Relaxed surfaces of ZnIr2W2O10 (P42/mnm)

Miller indices refer to the conventional cell with roughly a = 4.7 Å, c = 15.3 Å. A slab's termination, or an adsorbate's site, needn't be the most stable one. Unless it was free, the lattice is the bulk crystal's, which may come from another functional.

A (105) slab (20 Ir, 100 O, 20 W and 10 Zn atoms), relaxed in r2SCAN:
150
Lattice="4.7648 0 0 0 27.8756 0 0 0 26.2121" pbc="T T F"
O 3.234 5.723 7.191
O 3.74 8.409 7.184
O 4.406 11.438 7.151
O 3.914 19.661 7.191
O 3.408 22.347 7.184
O 2.741 25.376 7.151
O 3.24 2.884 7.396
O 3.908 16.822 7.396
O 3.341 0.04 7.609
O 3.807 13.977 7.609
Ir 2.085 4.253 7.746
Ir 0.297 18.191 7.746
Zn 3.147 10.094 7.944
Zn 4.001 24.032 7.944
O 0.91 5.776 8.065
W 4.244 6.918 8.067
O 1.473 19.714 8.065
W 2.903 20.856 8.067
Ir 4.35 1.64 8.208
Ir 2.798 15.578 8.208
W 0.196 12.689 8.291
W 2.186 26.627 8.291
O 1.744 11.438 8.743
O 0.638 25.376 8.743
O 1.041 0.272 8.815
O 0.892 3.102 8.787
O 1.341 14.209 8.815
O 1.49 17.04 8.787
O 0.856 8.282 9.007
O 1.526 22.22 9.007
O 3.646 6.978 9.793
O 3.501 20.916 9.793
O 3.609 9.792 9.881
O 4.067 12.43 9.881
O 3.538 23.729 9.881
O 3.081 26.368 9.881
O 3.732 1.334 10.109
O 3.487 4.125 10.092
O 3.415 15.272 10.109
O 3.66 18.063 10.092
W 4.737 2.94 10.527
W 2.41 16.878 10.527
Ir 2.19 0.192 10.581
Ir 2.583 11.356 10.607
Ir 0.192 14.129 10.581
Ir 4.564 25.294 10.607
W 0.225 8.617 10.664
W 2.157 22.555 10.664
Zn 2.465 5.627 10.789
Zn 4.682 19.565 10.789
O 1.41 1.849 11.31
O 1.174 10.115 11.272
O 1.616 13.027 11.345
O 0.972 15.787 11.31
O 1.208 24.052 11.272
O 0.766 26.965 11.345
O 0.972 4.474 11.413
O 1.483 7.379 11.418
O 1.411 18.412 11.413
O 0.899 21.317 11.418
O 3.198 0.027 12.311
O 3.895 8.461 12.27
O 3.949 13.964 12.311
O 3.252 22.398 12.27
O 4.052 3.003 12.408
O 3.516 11.289 12.429
O 3.095 16.94 12.408
O 3.632 25.226 12.429
O 3.539 5.701 12.519
O 3.608 19.639 12.519
W 2.532 12.843 13.011
W 4.615 26.781 13.011
Zn 2.382 1.721 13.106
Ir 0.145 10.055 13.059
Zn 0 15.659 13.106
Ir 2.238 23.993 13.059
W 0.149 4.537 13.201
Ir 2.527 7.325 13.154
W 2.233 18.475 13.201
Ir 4.62 21.263 13.154
O 1.157 11.679 13.693
O 1.225 25.617 13.693
O 0.713 0.44 13.804
O 1.133 6.091 13.783
O 1.669 14.377 13.804
O 1.249 20.029 13.783
O 1.567 3.416 13.901
O 1.513 8.919 13.942
O 0.816 17.353 13.901
O 0.869 22.857 13.942
O 3.865 10.001 14.794
O 3.354 12.906 14.799
O 3.282 23.939 14.794
O 3.793 26.843 14.799
O 3.355 1.593 14.902
O 3.999 4.353 14.867
O 3.557 7.265 14.94
O 3.792 15.531 14.902
O 3.148 18.291 14.867
O 3.591 21.203 14.94
Zn 0.083 11.753 15.423
Zn 2.299 25.691 15.423
W 2.607 8.763 15.548
W 4.54 22.7 15.548
Ir 2.575 3.251 15.632
Ir 0.201 6.024 15.606
Ir 4.572 17.188 15.632
Ir 2.181 19.962 15.606
W 0.027 0.502 15.685
W 2.355 14.44 15.685
O 1.032 2.108 16.104
O 1.105 13.255 16.121
O 1.35 16.046 16.104
O 1.278 27.192 16.121
O 1.684 4.95 16.331
O 1.227 7.588 16.331
O 0.698 18.887 16.331
O 1.155 21.526 16.331
O 1.264 10.402 16.419
O 1.118 24.34 16.419
O 3.238 9.098 17.205
O 3.909 23.036 17.205
O 3.873 0.34 17.425
O 3.723 3.171 17.397
O 3.274 14.278 17.425
O 3.424 17.108 17.397
O 4.127 5.942 17.469
O 3.021 19.88 17.469
W 2.578 4.691 17.921
W 4.569 18.629 17.921
Ir 0.415 1.802 18.005
Ir 1.967 15.74 18.005
W 1.862 10.462 18.145
O 3.292 11.604 18.147
W 0.521 24.4 18.145
O 3.855 25.542 18.147
Zn 0.764 7.286 18.268
Zn 1.618 21.224 18.268
Ir 4.468 13.127 18.466
Ir 2.679 27.065 18.466
O 1.424 3.403 18.604
O 0.958 17.34 18.604
O 1.525 0.558 18.816
O 0.857 14.496 18.816
O 1.357 8.971 19.028
O 0.851 11.657 19.021
O 1.025 22.909 19.028
O 1.531 25.595 19.021
O 2.024 5.942 19.061
O 0.359 19.879 19.061

A (001) slab (8 Ir, 40 O, 8 W and 4 Zn atoms), relaxed in r2SCAN:
60
Lattice="4.7648 0 0 0 9.5295 0 0 0 29.2131" pbc="T T F"
O 1.56 3.311 7.428
O 3.205 6.219 7.428
Zn 0 4.765 7.552
O 1.01 1.108 8.873
W 2.18 2.512 8.908
O 3.777 3.745 8.875
O 0.987 5.784 8.875
W 2.584 7.018 8.908
O 3.754 8.422 8.873
O 3.364 1.423 10.113
O 1.401 8.106 10.113
Ir 0 0 10.21
O 1.417 3.447 10.282
O 3.348 6.082 10.282
Ir 0 4.765 10.36
O 0.993 0.997 11.712
Ir 2.401 2.366 11.666
Ir 2.364 7.164 11.666
O 3.771 8.532 11.712
O 3.793 3.736 11.829
O 0.972 5.794 11.829
W 0 0 12.998
O 3.39 1.349 13.069
O 1.385 3.402 13.111
W 0 4.765 13.124
O 3.38 6.127 13.111
O 1.375 8.181 13.069
O 0.857 0.872 14.56
Zn 2.382 2.382 14.607
Zn 2.382 7.147 14.607
O 3.908 8.657 14.56
O 3.908 3.892 14.653
O 0.857 5.637 14.653
W 0 0 16.089
O 3.38 1.363 16.102
O 1.375 3.416 16.144
O 3.39 6.114 16.144
O 1.385 8.167 16.102
W 0 4.765 16.215
O 0.972 1.029 17.384
O 3.793 8.501 17.384
Ir 2.364 2.399 17.547
O 3.771 3.768 17.502
O 0.993 5.762 17.502
Ir 2.401 7.13 17.547
Ir 0 0 18.853
O 3.348 1.318 18.931
O 1.417 8.212 18.931
Ir 0 4.765 19.004
O 1.401 3.341 19.1
O 3.364 6.188 19.1
O 0.987 1.019 20.338
W 2.584 2.253 20.305
O 3.754 3.657 20.34
O 1.01 5.872 20.34
W 2.18 7.276 20.305
O 3.777 8.51 20.338
Zn 0 0 21.661
O 3.205 1.454 21.785
O 1.56 8.075 21.785
